Relaxed crystal structures

Ca3SiO5 (P4/ncc), relaxed in r2SCAN:
{"group": "P4/ncc", "origin": 2, "cell": {"a": 6.852, "c": 10.127}, "sites": [["Ca", "8f", 0.9658, 0.0342, 0.25], ["Ca", "4c", 0.25, 0.25, 0.0236], ["Si", "4b", 0.75, 0.25, 0], ["O", "4c", 0.25, 0.25, 0.3016], ["O", "16g", 0.9319, 0.303, 0.0974]]}

Y2SiO5 (P21/c), relaxed in r2SCAN:
{"group": "P2_1/c", "cell": {"a": 9.051, "b": 6.878, "c": 6.69, "beta": 106.17}, "sites": [["Y", "4e", 0.1236, 0.1394, 0.4377], ["Y", "4e", 0.5264, 0.6253, 0.2325], ["Si", "4e", 0.2004, 0.5882, 0.4724], ["O", "4e", 0.2081, 0.4287, 0.6597], ["O", "4e", 0.1251, 0.4513, 0.2719], ["O", "4e", 0.3846, 0.635, 0.5075], ["O", "4e", 0.1039, 0.781, 0.4785], ["O", "4e", 0.3862, 0.3809, 0.0601]]}

La2SiO5 (C2/c), relaxed in r2SCAN:
{"group": "C2/c", "cell": {"a": 14.84, "b": 7.054, "c": 11.069, "beta": 121.6}, "sites": [["La", "8f", 0.0369, 0.2495, 0.4629], ["La", "8f", 0.1461, 0.1231, 0.8315], ["Si", "8f", 0.1787, 0.4153, 0.3124], ["O", "8f", 0.0166, 0.0889, 0.8946], ["O", "8f", 0.0963, 0.5137, 0.1585], ["O", "8f", 0.1181, 0.2205, 0.3126], ["O", "8f", 0.1914, 0.4443, 0.9383], ["O", "8f", 0.2066, 0.1302, 0.665]]}

La2SiO5 (Cmc21), relaxed in r2SCAN:
{"group": "Cmc2_1", "cell": {"a": 15.424, "b": 5.661, "c": 5.336}, "sites": [["La", "8b", 0.1663, 0.2307, 0.25], ["Si", "4a", 0, 0.6753, 0.2798], ["O", "8b", 0.0898, 0.8116, 0.2493], ["O", "8b", 0.2434, 0.4987, 0.5014], ["O", "4a", 0, 0.5541, 0.5735]]}
